Relaxed crystal structures

Ga3BN4 (Cm), relaxed in r2SCAN:
{"group": "Cm", "cell": {"a": 11.122, "b": 3.045, "c": 5.264, "beta": 117}, "sites": [["Ga", "2a", 0, 0, 0], ["Ga", "2a", 0.2404, 0, 0.5795], ["Ga", "2a", 0.4822, 0, 0.4809], ["B", "2a", 0.7351, 0, 0.0501], ["N", "2a", 0.0517, 0, 0.3894], ["N", "2a", 0.2871, 0, 0.256], ["N", "2a", 0.5748, 0, 0.8993], ["N", "2a", 0.8011, 0, 0.8373]]}

Ga3BN4 (P1), relaxed in r2SCAN:
{"group": "P1", "cell": {"a": 5.829, "b": 3.188, "c": 5.3, "alpha": 86.14, "beta": 113.68, "gamma": 71.55}, "sites": [["Ga", "1a", 0, 0, 0], ["Ga", "1a", 0.4792, 0.797, 0.581], ["Ga", "1a", 0.9694, 0.5704, 0.4773], ["B", "1a", 0.4564, 0.1747, 0.0288], ["N", "1a", 0.1012, 1.0009, 0.3854], ["N", "1a", 0.5925, 0.8698, 0.297], ["N", "1a", 0.1438, 0.4252, 0.8923], ["N", "1a", 0.5963, 0.1987, 0.8364]]}

GdGa18B5N24 (P1), relaxed in r2SCAN:
{"group": "P1", "cell": {"a": 9.952, "b": 6.366, "c": 9.701, "alpha": 79.68, "beta": 59.01, "gamma": 89.87}, "sites": [["Gd", "1a", 0.3152, 0.2858, 0.8664], ["Ga", "1a", -0.0236, 0.0003, 0.0086], ["Ga", "1a", -0.0231, 0.4988, 0.0086], ["Ga", "1a", 0.6766, 0.8151, 0.6522], ["Ga", "1a", 0.6907, 0.3136, 0.6479], ["Ga", "1a", 0.3382, 0.172, 0.336], ["Ga", "1a", 0.3302, 0.6715, 0.3408], ["Ga", "1a", 0.1143, 0.9143, 0.246], ["Ga", "1a", 0.1127, 0.422, 0.2476], ["Ga", "1a", 0.7954, 0.8088, 0.8832], ["Ga", "1a", 0.7836, 0.3059, 0.8921], ["Ga", "1a", 0.4821, 0.0842, 0.534], ["Ga", "1a", 0.4845, 0.6011, 0.5277], ["Ga", "1a", 0.4856, -0.0122, 0.9999], ["Ga", "1a", 0.4835, 0.5196, 1], ["Ga", "1a", 0.1641, 0.8448, 0.6714], ["Ga", "1a", 0.1431, 0.3442, 0.6611], ["Ga", "1a", 0.8152, 0.1429, 0.3295], ["Ga", "1a", 0.8162, 0.6459, 0.3263], ["B", "1a", 0.2397, 0.7568, 0.965], ["B", "1a", 0.9707, 0.0501, 0.5361], ["B", "1a", 0.9603, 0.556, 0.5358], ["B", "1a", 0.6287, 0.5179, 0.1888], ["B", "1a", 0.628, 0.0033, 0.1927], ["N", "1a", 0.935, 0.9235, 0.2267], ["N", "1a", 0.9332, 0.4196, 0.228], ["N", "1a", 0.6087, 0.7843, 0.8796], ["N", "1a", 0.5832, 0.2823, 0.8897], ["N", "1a", 0.2784, 0.1251, 0.5608], ["N", "1a", 0.2748, 0.6167, 0.564], ["N", "1a", 0.2821, 0.9437, 1.0151], ["N", "1a", 0.2785, 0.5421, 1.0194], ["N", "1a", 0.9749, 0.9092, 0.6675], ["N", "1a", 0.954, 0.4047, 0.667], ["N", "1a", 0.6367, 0.1082, 0.3061], ["N", "1a", 0.6389, 0.6236, 0.3005], ["N", "1a", 0.079, 0.281, 0.8897], ["N", "1a", 0.1176, 0.7749, 0.9091], ["N", "1a", 0.8155, 0.087, 0.5432], ["N", "1a", 0.8086, 0.595, 0.5405], ["N", "1a", 0.4619, 0.4631, 0.2154], ["N", "1a", 0.4608, 0.9563, 0.216], ["N", "1a", 0.5204, 0.3175, 0.6125], ["N", "1a", 0.4961, 0.8082, 0.6391], ["N", "1a", 0.1239, 0.1372, 0.3605], ["N", "1a", 0.1145, 0.6362, 0.3704], ["N", "1a", 0.7746, 0.5219, 0.0187], ["N", "1a", 0.7725, 1.0164, 0.0194]]}

Ga19B5N24 (P1), no spin, relaxed in r2SCAN:
{"group": "P1", "cell": {"a": 9.944, "b": 6.313, "c": 9.608, "alpha": 80.43, "beta": 57.71, "gamma": 90.06}, "sites": [["Ga", "1a", 0.3152, 0.2858, 0.8664], ["Ga", "1a", 0.0076, 0.013, -0.0167], ["Ga", "1a", 0.0082, 0.5212, -0.0164], ["Ga", "1a", 0.685, 0.8324, 0.6453], ["Ga", "1a", 0.6968, 0.3315, 0.6403], ["Ga", "1a", 0.3529, 0.1906, 0.3158], ["Ga", "1a", 0.3498, 0.69, 0.3188], ["Ga", "1a", 0.1426, 0.93, 0.2105], ["Ga", "1a", 0.1407, 0.442, 0.2127], ["Ga", "1a", 0.813, 0.8243, 0.8707], ["Ga", "1a", 0.8063, 0.3225, 0.8775], ["Ga", "1a", 0.4819, 0.1066, 0.5385], ["Ga", "1a", 0.4819, 0.6138, 0.5378], ["Ga", "1a", 0.5059, 0.0115, 0.979], ["Ga", "1a", 0.5048, 0.5242, 0.9788], ["Ga", "1a", 0.1735, 0.8662, 0.6473], ["Ga", "1a", 0.1647, 0.3655, 0.6432], ["Ga", "1a", 0.8365, 0.1572, 0.3094], ["Ga", "1a", 0.835, 0.6597, 0.3095], ["B", "1a", 0.3119, 0.7849, 0.8705], ["B", "1a", 0.9843, 0.0699, 0.513], ["B", "1a", 0.9785, 0.5755, 0.5167], ["B", "1a", 0.6453, 0.5327, 0.1803], ["B", "1a", 0.645, 0.0197, 0.1832], ["N", "1a", 0.9571, 0.9351, 0.205], ["N", "1a", 0.9548, 0.4351, 0.2068], ["N", "1a", 0.6271, 0.795, 0.869], ["N", "1a", 0.6168, 0.2942, 0.8735], ["N", "1a", 0.2924, 0.1448, 0.5402], ["N", "1a", 0.2905, 0.6404, 0.5424], ["N", "1a", 0.3152, 0.9776, 0.9725], ["N", "1a", 0.3125, 0.539, 0.974], ["N", "1a", 0.9865, 0.9277, 0.6444], ["N", "1a", 0.9759, 0.4264, 0.6476], ["N", "1a", 0.6471, 0.1015, 0.3124], ["N", "1a", 0.6474, 0.6203, 0.3065], ["N", "1a", 0.1189, 0.2956, 0.8688], ["N", "1a", 0.146, 0.7944, 0.8699], ["N", "1a", 0.8237, 0.105, 0.5264], ["N", "1a", 0.8198, 0.6119, 0.527], ["N", "1a", 0.4826, 0.4775, 0.1973], ["N", "1a", 0.482, 0.9736, 0.1983], ["N", "1a", 0.5017, 0.3328, 0.6414], ["N", "1a", 0.47, 0.8258, 0.6773], ["N", "1a", 0.1414, 0.1555, 0.3349], ["N", "1a", 0.1359, 0.6546, 0.3438], ["N", "1a", 0.7982, 0.54, 0.0067], ["N", "1a", 0.7969, 1.0351, 0.0072]]}

GdGa18B5N24 (P1), relaxed in r2SCAN:
{"group": "P1", "cell": {"a": 7.422, "b": 9.516, "c": 10.696, "alpha": 88.15, "beta": 109.01, "gamma": 49.19}, "sites": [["Gd", "1a", 0.5014, 0.9169, 0.0442], ["Ga", "1a", -0.025, 0.0119, -0.0045], ["Ga", "1a", -0.0245, 0.3543, -0.0055], ["Ga", "1a", 0.0118, 0.6654, -0.0079], ["Ga", "1a", -0.0026, -0.0081, 0.4995], ["Ga", "1a", 0.0031, 0.3171, 0.5019], ["Ga", "1a", 0.0074, 0.6513, 0.5047], ["Ga", "1a", 0.4857, 0.0863, 0.2954], ["Ga", "1a", 0.4638, 0.4228, 0.2831], ["Ga", "1a", 0.4853, 0.7339, 0.2964], ["Ga", "1a", 0.4788, 0.1171, 0.7832], ["Ga", "1a", 0.4851, 0.4423, 0.7992], ["Ga", "1a", 0.4799, 0.7756, 0.778], ["Ga", "1a", 0.9806, 0.4921, 0.2463], ["Ga", "1a", 0.9768, 0.8515, 0.2443], ["Ga", "1a", 0.9604, 0.1818, 0.2345], ["Ga", "1a", 0.9737, 0.5252, 0.7415], ["Ga", "1a", 0.9777, 0.8598, 0.7447], ["Ga", "1a", 0.9483, 0.2045, 0.732], ["B", "1a", 0.4756, 0.2713, 0.0362], ["B", "1a", 0.4766, 0.5927, 0.0374], ["B", "1a", 0.4581, 0.8897, 0.5071], ["B", "1a", 0.4618, 0.231, 0.5165], ["B", "1a", 0.4502, 0.5635, 0.5155], ["N", "1a", 0.1108, 0.9445, 0.1939], ["N", "1a", 0.1113, 0.2678, 0.193], ["N", "1a", 0.0688, 0.6276, 0.187], ["N", "1a", 0.1024, 0.9635, 0.6913], ["N", "1a", 0.1009, 0.293, 0.6932], ["N", "1a", 0.103, 0.6282, 0.6963], ["N", "1a", 0.5975, 0.0805, 0.1523], ["N", "1a", 0.5654, 0.3821, 0.1249], ["N", "1a", 0.6016, 0.6459, 0.1553], ["N", "1a", 0.5915, 0.7414, 0.6337], ["N", "1a", 0.6018, 0.0894, 0.6485], ["N", "1a", 0.577, 0.4259, 0.6465], ["N", "1a", 0.057, 0.1425, 0.929], ["N", "1a", 0.1486, 0.4274, 0.9521], ["N", "1a", 0.1526, 0.7649, 0.9544], ["N", "1a", 0.1458, 0.0804, 0.4432], ["N", "1a", 0.1499, 0.4115, 0.4503], ["N", "1a", 0.1421, 0.7508, 0.4476], ["N", "1a", 0.6318, 0.8642, 0.881], ["N", "1a", 0.5866, 0.2139, 0.9217], ["N", "1a", 0.5875, 0.5552, 0.9208], ["N", "1a", 0.6023, 0.8468, 0.4111], ["N", "1a", 0.5911, 0.1924, 0.4176], ["N", "1a", 0.5901, 0.5122, 0.419]]}

GdGa18B5N24 (P1), relaxed in HSEsol:
{"group": "P1", "cell": {"a": 7.362, "b": 9.443, "c": 10.621, "alpha": 88.22, "beta": 109.11, "gamma": 49.23}, "sites": [["Gd", "1a", 0.5023, 0.9162, 0.0441], ["Ga", "1a", -0.0246, 0.0113, -0.0044], ["Ga", "1a", -0.024, 0.3539, -0.0053], ["Ga", "1a", 0.0121, 0.665, -0.008], ["Ga", "1a", -0.0029, -0.0076, 0.4993], ["Ga", "1a", 0.003, 0.3174, 0.5017], ["Ga", "1a", 0.0081, 0.6512, 0.505], ["Ga", "1a", 0.4861, 0.0865, 0.296], ["Ga", "1a", 0.4635, 0.4235, 0.283], ["Ga", "1a", 0.4858, 0.7341, 0.2968], ["Ga", "1a", 0.4789, 0.1166, 0.7831], ["Ga", "1a", 0.4858, 0.4411, 0.7996], ["Ga", "1a", 0.48, 0.7743, 0.7778], ["Ga", "1a", 0.9808, 0.4922, 0.2465], ["Ga", "1a", 0.977, 0.8516, 0.2445], ["Ga", "1a", 0.96, 0.1822, 0.2343], ["Ga", "1a", 0.9735, 0.5245, 0.7414], ["Ga", "1a", 0.9778, 0.8589, 0.7448], ["Ga", "1a", 0.9481, 0.2038, 0.7318], ["B", "1a", 0.4755, 0.2718, 0.0364], ["B", "1a", 0.4769, 0.5916, 0.0377], ["B", "1a", 0.4576, 0.8903, 0.5067], ["B", "1a", 0.4617, 0.2325, 0.5166], ["B", "1a", 0.4505, 0.5646, 0.5157], ["N", "1a", 0.1109, 0.9447, 0.194], ["N", "1a", 0.1113, 0.268, 0.1933], ["N", "1a", 0.068, 0.6282, 0.1869], ["N", "1a", 0.1022, 0.9629, 0.6913], ["N", "1a", 0.1006, 0.2925, 0.6931], ["N", "1a", 0.103, 0.6276, 0.6965], ["N", "1a", 0.5973, 0.0808, 0.1527], ["N", "1a", 0.5645, 0.3827, 0.1245], ["N", "1a", 0.6017, 0.6459, 0.1556], ["N", "1a", 0.5903, 0.7398, 0.6328], ["N", "1a", 0.6015, 0.0886, 0.6482], ["N", "1a", 0.5758, 0.4246, 0.6459], ["N", "1a", 0.057, 0.1423, 0.9291], ["N", "1a", 0.1484, 0.4272, 0.952], ["N", "1a", 0.1525, 0.7647, 0.9543], ["N", "1a", 0.1449, 0.0813, 0.443], ["N", "1a", 0.1491, 0.4125, 0.4504], ["N", "1a", 0.1414, 0.7518, 0.4477], ["N", "1a", 0.632, 0.8635, 0.8804], ["N", "1a", 0.5868, 0.2134, 0.9218], ["N", "1a", 0.5877, 0.5547, 0.9208], ["N", "1a", 0.6027, 0.8473, 0.4112], ["N", "1a", 0.5912, 0.1935, 0.4175], ["N", "1a", 0.5907, 0.5125, 0.419]]}

EuGa18B5ON23 (P1), relaxed in r2SCAN:
{"group": "P1", "cell": {"a": 7.438, "b": 9.51, "c": 10.721, "alpha": 88.23, "beta": 109.33, "gamma": 49.27}, "sites": [["Eu", "1a", 0.4937, 0.9208, 0.0354], ["Ga", "1a", -0.0244, 0.0117, -0.0031], ["Ga", "1a", -0.0237, 0.3533, -0.0042], ["Ga", "1a", 0.0304, 0.6558, -0.0033], ["Ga", "1a", -0.0051, -0.007, 0.4976], ["Ga", "1a", 0.0015, 0.3177, 0.5007], ["Ga", "1a", 0.0081, 0.6511, 0.5049], ["Ga", "1a", 0.4848, 0.0856, 0.294], ["Ga", "1a", 0.4655, 0.4219, 0.2835], ["Ga", "1a", 0.4843, 0.7357, 0.2953], ["Ga", "1a", 0.4781, 0.1234, 0.7797], ["Ga", "1a", 0.4954, 0.4367, 0.8017], ["Ga", "1a", 0.48, 0.7684, 0.7741], ["Ga", "1a", 0.976, 0.4953, 0.2449], ["Ga", "1a", 0.9719, 0.8535, 0.2423], ["Ga", "1a", 0.9598, 0.1823, 0.2343], ["Ga", "1a", 0.9781, 0.5226, 0.7419], ["Ga", "1a", 0.9818, 0.8573, 0.7446], ["Ga", "1a", 0.9448, 0.2055, 0.7308], ["B", "1a", 0.477, 0.2677, 0.0384], ["B", "1a", 0.4777, 0.5943, 0.0397], ["B", "1a", 0.4595, 0.8894, 0.5077], ["B", "1a", 0.4622, 0.2309, 0.5159], ["B", "1a", 0.4475, 0.5644, 0.5134], ["N", "1a", 0.1098, 0.9447, 0.1945], ["N", "1a", 0.1102, 0.2687, 0.1937], ["N", "1a", 0.0692, 0.6275, 0.1851], ["N", "1a", 0.1049, 0.9629, 0.6911], ["N", "1a", 0.1055, 0.2882, 0.6942], ["N", "1a", 0.1098, 0.6242, 0.6979], ["N", "1a", 0.5977, 0.0843, 0.1552], ["N", "1a", 0.5636, 0.3833, 0.1234], ["N", "1a", 0.6026, 0.6415, 0.1583], ["N", "1a", 0.5961, 0.74, 0.6356], ["N", "1a", 0.6054, 0.0869, 0.6484], ["N", "1a", 0.5745, 0.4267, 0.6442], ["N", "1a", 0.029, 0.1565, 0.9229], ["N", "1a", 0.146, 0.4274, 0.9511], ["N", "1a", 0.1509, 0.7668, 0.9534], ["N", "1a", 0.1468, 0.0794, 0.4438], ["N", "1a", 0.1508, 0.411, 0.4504], ["N", "1a", 0.1403, 0.7514, 0.4463], ["O", "1a", 0.6472, 0.8576, 0.8708], ["N", "1a", 0.5863, 0.2098, 0.9233], ["N", "1a", 0.5872, 0.5594, 0.9215], ["N", "1a", 0.6024, 0.8468, 0.4133], ["N", "1a", 0.5906, 0.1925, 0.4181], ["N", "1a", 0.5891, 0.5132, 0.419]]}

GdYGa18B4N24 (P1), relaxed in r2SCAN:
{"group": "P1", "cell": {"a": 7.414, "b": 9.446, "c": 10.823, "alpha": 90.02, "beta": 111.23, "gamma": 50.43}, "sites": [["Gd", "1a", 0.4976, 0.9083, 0.0421], ["Y", "1a", 0.5007, 0.2598, 0.5425], ["Ga", "1a", 0.9776, 0.0054, 0.9985], ["Ga", "1a", 0.9729, 0.3543, 0.9959], ["Ga", "1a", 0.0079, 0.6598, 0.9927], ["Ga", "1a", 0.974, 0.341, 0.4959], ["Ga", "1a", 0.9799, 0.6837, 0.4989], ["Ga", "1a", 0.0073, 1.0009, 0.4925], ["Ga", "1a", 0.485, 0.0969, 0.2839], ["Ga", "1a", 0.4665, 0.439, 0.2729], ["Ga", "1a", 0.4901, 0.7463, 0.3032], ["Ga", "1a", 0.484, 0.0869, 0.7833], ["Ga", "1a", 0.4902, 0.4316, 0.8031], ["Ga", "1a", 0.4656, 0.763, 0.7724], ["Ga", "1a", 0.9655, 0.5042, 0.243], ["Ga", "1a", 0.9822, 0.8519, 0.2474], ["Ga", "1a", 0.969, 0.1826, 0.2393], ["Ga", "1a", 0.9818, 0.8343, 0.7476], ["Ga", "1a", 0.9627, 0.1999, 0.7416], ["Ga", "1a", 0.9689, 0.5167, 0.7394], ["B", "1a", 0.4762, 0.2662, 0.032], ["B", "1a", 0.4749, 0.5886, 0.038], ["B", "1a", 0.474, 0.6045, 0.5373], ["B", "1a", 0.476, 0.9264, 0.5316], ["N", "1a", 0.1129, 0.9475, 0.1958], ["N", "1a", 0.1101, 0.2758, 0.1932], ["N", "1a", 0.0719, 0.6285, 0.1866], ["N", "1a", 0.1091, 0.2826, 0.6931], ["N", "1a", 0.1126, 0.6082, 0.6961], ["N", "1a", 0.0707, 0.9684, 0.6864], ["N", "1a", 0.5973, 0.076, 0.1391], ["N", "1a", 0.5676, 0.3832, 0.1174], ["N", "1a", 0.5908, 0.6493, 0.1554], ["N", "1a", 0.5871, 0.4274, 0.653], ["N", "1a", 0.5677, 0.7167, 0.6177], ["N", "1a", 0.5961, 0.9968, 0.6381], ["N", "1a", 0.057, 0.1389, 0.9333], ["N", "1a", 0.1492, 0.4223, 0.9496], ["N", "1a", 0.1472, 0.7607, 0.9533], ["N", "1a", 0.0646, 0.4687, 0.4354], ["N", "1a", 0.1468, 0.7609, 0.4529], ["N", "1a", 0.1493, 0.0967, 0.4494], ["N", "1a", 0.6281, 0.8451, 0.8825], ["N", "1a", 0.5908, 0.2016, 0.9134], ["N", "1a", 0.5828, 0.5532, 0.9212], ["N", "1a", 0.6273, 0.1957, 0.3837], ["N", "1a", 0.5834, 0.5324, 0.4212], ["N", "1a", 0.5922, 0.8748, 0.4137]]}

GdGa18B5N24 (P1), relaxed in r2SCAN:
{"group": "P1", "cell": {"a": 7.412, "b": 9.543, "c": 10.867, "alpha": 89.19, "beta": 109.95, "gamma": 49.16}, "sites": [["Gd", "1a", 0.5114, 0.3783, 0.2866], ["Ga", "1a", -0.0156, 0.0135, -0.0062], ["Ga", "1a", 0.0047, 0.3455, -0.0019], ["Ga", "1a", 0, 0.68, -0.0056], ["Ga", "1a", 0.012, -0.0289, 0.5088], ["Ga", "1a", 0.0044, 0.3168, 0.5052], ["Ga", "1a", 0.0082, 0.6459, 0.5029], ["Ga", "1a", 0.4877, 0.0587, 0.3051], ["Ga", "1a", 0.4908, 0.9198, 0.0435], ["Ga", "1a", 0.4761, 0.7374, 0.2903], ["Ga", "1a", 0.4751, 0.1187, 0.792], ["Ga", "1a", 0.4833, 0.4564, 0.7864], ["Ga", "1a", 0.4827, 0.7828, 0.7884], ["Ga", "1a", 0.9723, 0.4993, 0.2428], ["Ga", "1a", 0.9755, 0.836, 0.2463], ["Ga", "1a", 0.9675, 0.1764, 0.2238], ["Ga", "1a", 0.9624, 0.5352, 0.7341], ["Ga", "1a", 0.97, 0.8639, 0.7423], ["Ga", "1a", 0.9644, 0.198, 0.7392], ["B", "1a", 0.4467, 0.3375, -0.0098], ["B", "1a", 0.4766, 0.6023, 0.0236], ["B", "1a", 0.4508, 0.8866, 0.5101], ["B", "1a", 0.4676, 0.2096, 0.5236], ["B", "1a", 0.4627, 0.5595, 0.5175], ["N", "1a", 0.0943, 0.9416, 0.1883], ["N", "1a", 0.1097, 0.2714, 0.1922], ["N", "1a", 0.0793, 0.6157, 0.1858], ["N", "1a", 0.1041, 0.9623, 0.6949], ["N", "1a", 0.0982, 0.2972, 0.694], ["N", "1a", 0.1009, 0.6319, 0.6913], ["N", "1a", 0.6053, 0.0116, 0.1715], ["N", "1a", 0.5666, 0.3958, 0.0921], ["N", "1a", 0.5842, 0.6739, 0.1401], ["N", "1a", 0.5819, 0.7555, 0.6427], ["N", "1a", 0.5946, 0.0854, 0.6581], ["N", "1a", 0.5918, 0.4207, 0.6466], ["N", "1a", 0.098, 0.1258, 0.9395], ["N", "1a", 0.1536, 0.442, 0.9437], ["N", "1a", 0.1467, 0.7717, 0.9473], ["N", "1a", 0.1249, 0.0838, 0.4375], ["N", "1a", 0.1508, 0.4046, 0.4494], ["N", "1a", 0.1537, 0.7388, 0.4502], ["N", "1a", 0.6145, 0.8788, 0.904], ["N", "1a", 0.5861, 0.2276, 0.9089], ["N", "1a", 0.6013, 0.5575, 0.9148], ["N", "1a", 0.5925, 0.8359, 0.4193], ["N", "1a", 0.612, 0.1461, 0.4369], ["N", "1a", 0.5998, 0.5194, 0.4267]]}

GdGa18B5N24 (P1), relaxed in r2SCAN:
{"group": "P1", "cell": {"a": 7.466, "b": 9.671, "c": 10.781, "alpha": 88.32, "beta": 109.69, "gamma": 49.32}, "sites": [["Gd", "1a", 0.007, 0.6479, 0.4836], ["Ga", "1a", -0.0269, 0.0273, -0.008], ["Ga", "1a", -0.0074, 0.3515, -0.0047], ["Ga", "1a", 0.0185, 0.6731, 0.0004], ["Ga", "1a", 0.005, -0.0174, 0.5044], ["Ga", "1a", 0.0063, 0.3073, 0.5001], ["Ga", "1a", 0.4876, 0.3878, 0.292], ["Ga", "1a", 0.4696, 0.0673, 0.3025], ["Ga", "1a", 0.4877, 0.9261, 0.0419], ["Ga", "1a", 0.4738, 0.7332, 0.2876], ["Ga", "1a", 0.4738, 0.1277, 0.7901], ["Ga", "1a", 0.4732, 0.4676, 0.7908], ["Ga", "1a", 0.4793, 0.7967, 0.7866], ["Ga", "1a", 0.9768, 0.492, 0.2324], ["Ga", "1a", 0.9897, 0.8307, 0.243], ["Ga", "1a", 0.967, 0.1645, 0.2368], ["Ga", "1a", 0.9662, 0.5395, 0.7389], ["Ga", "1a", 0.9705, 0.8728, 0.744], ["Ga", "1a", 0.9549, 0.2093, 0.7339], ["B", "1a", 0.4556, 0.3194, 0.0138], ["B", "1a", 0.4519, 0.6593, 0.0082], ["B", "1a", 0.4381, 0.8893, 0.5106], ["B", "1a", 0.4653, 0.2076, 0.514], ["B", "1a", 0.4675, 0.5628, 0.5122], ["N", "1a", 0.0987, 0.9388, 0.1852], ["N", "1a", 0.0944, 0.268, 0.1869], ["N", "1a", 0.1097, 0.5982, 0.1951], ["N", "1a", 0.1018, 0.9724, 0.6947], ["N", "1a", 0.0946, 0.3072, 0.6898], ["N", "1a", 0.0968, 0.6452, 0.701], ["N", "1a", 0.6486, -0.0496, 0.2002], ["N", "1a", 0.5906, 0.3206, 0.1454], ["N", "1a", 0.5848, 0.679, 0.1347], ["N", "1a", 0.5898, 0.754, 0.6486], ["N", "1a", 0.5995, 0.0909, 0.6563], ["N", "1a", 0.5815, 0.4302, 0.6447], ["N", "1a", 0.0943, 0.1332, 0.9366], ["N", "1a", 0.1508, 0.44, 0.9492], ["N", "1a", 0.1538, 0.7791, 0.9515], ["N", "1a", 0.1321, 0.0798, 0.4452], ["N", "1a", 0.1648, 0.3727, 0.4365], ["N", "1a", 0.1854, 0.753, 0.4459], ["N", "1a", 0.6256, 0.8817, 0.9076], ["N", "1a", 0.5804, 0.2381, 0.9151], ["N", "1a", 0.5892, 0.5707, 0.9169], ["N", "1a", 0.5559, 0.8483, 0.4142], ["N", "1a", 0.6071, 0.1604, 0.423], ["N", "1a", 0.6057, 0.4972, 0.4128]]}

Ga19B5N24 (P1), no spin, relaxed in r2SCAN:
{"group": "P1", "cell": {"a": 7.375, "b": 9.557, "c": 10.677, "alpha": 89.29, "beta": 109.74, "gamma": 49.21}, "sites": [["Ga", "1a", 0.007, 0.6479, 0.4836], ["Ga", "1a", -0.0189, 0.0173, -0.0203], ["Ga", "1a", 0.0009, 0.3454, -0.017], ["Ga", "1a", 0.0203, 0.6689, -0.0189], ["Ga", "1a", 0.0059, -0.019, 0.4829], ["Ga", "1a", 0.0097, 0.3106, 0.4839], ["Ga", "1a", 0.4829, 0.3953, 0.2719], ["Ga", "1a", 0.4839, 0.0663, 0.2819], ["Ga", "1a", 0.486, 0.9271, 0.0188], ["Ga", "1a", 0.4841, 0.7299, 0.2721], ["Ga", "1a", 0.4826, 0.1171, 0.773], ["Ga", "1a", 0.4828, 0.4528, 0.7736], ["Ga", "1a", 0.486, 0.7841, 0.7648], ["Ga", "1a", 0.9781, 0.4975, 0.2219], ["Ga", "1a", 0.9804, 0.8311, 0.2273], ["Ga", "1a", 0.9683, 0.1662, 0.2192], ["Ga", "1a", 0.9765, 0.5246, 0.7215], ["Ga", "1a", 0.9713, 0.8639, 0.7204], ["Ga", "1a", 0.9631, 0.1976, 0.7184], ["B", "1a", 0.4621, 0.3087, -0.0002], ["B", "1a", 0.456, 0.6535, -0.0104], ["B", "1a", 0.4631, 0.8814, 0.4935], ["B", "1a", 0.4635, 0.2231, 0.4992], ["B", "1a", 0.462, 0.5548, 0.4967], ["N", "1a", 0.1083, 0.9317, 0.1755], ["N", "1a", 0.1018, 0.2681, 0.1771], ["N", "1a", 0.1034, 0.6027, 0.174], ["N", "1a", 0.1078, 0.961, 0.6749], ["N", "1a", 0.1054, 0.2916, 0.6759], ["N", "1a", 0.1036, 0.6296, 0.6759], ["N", "1a", 0.6104, 0.0047, 0.1496], ["N", "1a", 0.5898, 0.3293, 0.1257], ["N", "1a", 0.5854, 0.6812, 0.116], ["N", "1a", 0.5982, 0.7418, 0.624], ["N", "1a", 0.5971, 0.0885, 0.6327], ["N", "1a", 0.5915, 0.4191, 0.6285], ["N", "1a", 0.0936, 0.128, 0.9201], ["N", "1a", 0.154, 0.4342, 0.9314], ["N", "1a", 0.1552, 0.7736, 0.9298], ["N", "1a", 0.1517, 0.0713, 0.4282], ["N", "1a", 0.1488, 0.4083, 0.4296], ["N", "1a", 0.1566, 0.7384, 0.4324], ["N", "1a", 0.6291, 0.873, 0.8843], ["N", "1a", 0.5888, 0.2274, 0.8999], ["N", "1a", 0.5959, 0.5622, 0.8986], ["N", "1a", 0.6011, 0.835, 0.3991], ["N", "1a", 0.6, 0.1739, 0.4039], ["N", "1a", 0.6024, 0.5022, 0.3973]]}

GdGa23B8N32 (P1), relaxed in r2SCAN:
{"group": "P1", "cell": {"a": 7.359, "b": 12.886, "c": 10.675, "alpha": 89.21, "beta": 109.9, "gamma": 49.21}, "sites": [["Gd", "1a", 0.0267, 0.4701, 0.4955], ["Ga", "1a", 0.0008, 0.0123, -0.001], ["Ga", "1a", 0.0031, 0.2595, -0.0031], ["Ga", "1a", 0.0064, 0.5103, 0.0041], ["Ga", "1a", 0.0001, 0.7645, -0.0017], ["Ga", "1a", 0.0076, 0.2245, 0.4989], ["Ga", "1a", 0.0015, 0.7376, 0.5037], ["Ga", "1a", 0.0036, 0.9818, 0.5008], ["Ga", "1a", 0.4793, 0.0389, 0.288], ["Ga", "1a", 0.4812, 0.2891, 0.2928], ["Ga", "1a", 0.4745, 0.5432, 0.29], ["Ga", "1a", 0.4712, 0.7935, 0.2917], ["Ga", "1a", 0.4735, 0.0995, 0.7885], ["Ga", "1a", 0.4784, 0.3502, 0.7968], ["Ga", "1a", 0.4772, 0.5992, 0.7942], ["Ga", "1a", 0.4752, 0.849, 0.7917], ["Ga", "1a", 0.9656, 0.1207, 0.2364], ["Ga", "1a", 0.9721, 0.3631, 0.2321], ["Ga", "1a", 0.968, 0.626, 0.2354], ["Ga", "1a", 0.9664, 0.8719, 0.2378], ["Ga", "1a", 0.9578, 0.1549, 0.7336], ["Ga", "1a", 0.9606, 0.4053, 0.7406], ["Ga", "1a", 0.9669, 0.6538, 0.7441], ["Ga", "1a", 0.9721, 0.9005, 0.7411], ["B", "1a", 0.4564, 0.2398, 0.0141], ["B", "1a", 0.4581, 0.4907, 0.0164], ["B", "1a", 0.4612, 0.7388, 0.0176], ["B", "1a", 0.4558, 0.9908, 0.0107], ["B", "1a", 0.4653, 0.1483, 0.5083], ["B", "1a", 0.4633, 0.4207, 0.5116], ["B", "1a", 0.4415, 0.6689, 0.5119], ["B", "1a", 0.457, 0.9114, 0.514], ["N", "1a", 0.1004, 0.1922, 0.1862], ["N", "1a", 0.1011, 0.4468, 0.198], ["N", "1a", 0.0966, 0.701, 0.1882], ["N", "1a", 0.0946, 0.9492, 0.1902], ["N", "1a", 0.0914, 0.2325, 0.6879], ["N", "1a", 0.1011, 0.4799, 0.7075], ["N", "1a", 0.0985, 0.7281, 0.6956], ["N", "1a", 0.0963, 0.9791, 0.6912], ["N", "1a", 0.5894, 0.2373, 0.1483], ["N", "1a", 0.596, 0.4851, 0.1509], ["N", "1a", 0.5962, 0.7335, 0.154], ["N", "1a", 0.5907, 0.9855, 0.146], ["N", "1a", 0.5987, 0.0623, 0.6514], ["N", "1a", 0.5783, 0.3233, 0.6457], ["N", "1a", 0.5856, 0.571, 0.651], ["N", "1a", 0.5918, 0.8169, 0.6515], ["N", "1a", 0.1431, 0.0847, 0.9421], ["N", "1a", 0.145, 0.3341, 0.9487], ["N", "1a", 0.1479, 0.5852, 0.9517], ["N", "1a", 0.1501, 0.834, 0.9487], ["N", "1a", 0.1467, 0.0487, 0.4447], ["N", "1a", 0.1668, 0.2717, 0.4349], ["N", "1a", 0.1701, 0.5653, 0.4428], ["N", "1a", 0.1352, 0.8095, 0.4464], ["N", "1a", 0.5937, 0.177, 0.9165], ["N", "1a", 0.597, 0.4278, 0.9194], ["N", "1a", 0.598, 0.677, 0.9206], ["N", "1a", 0.5925, 0.9287, 0.9144], ["N", "1a", 0.6057, 0.1148, 0.4146], ["N", "1a", 0.6038, 0.3694, 0.4157], ["N", "1a", 0.5671, 0.6318, 0.4139], ["N", "1a", 0.5965, 0.8709, 0.4176]]}
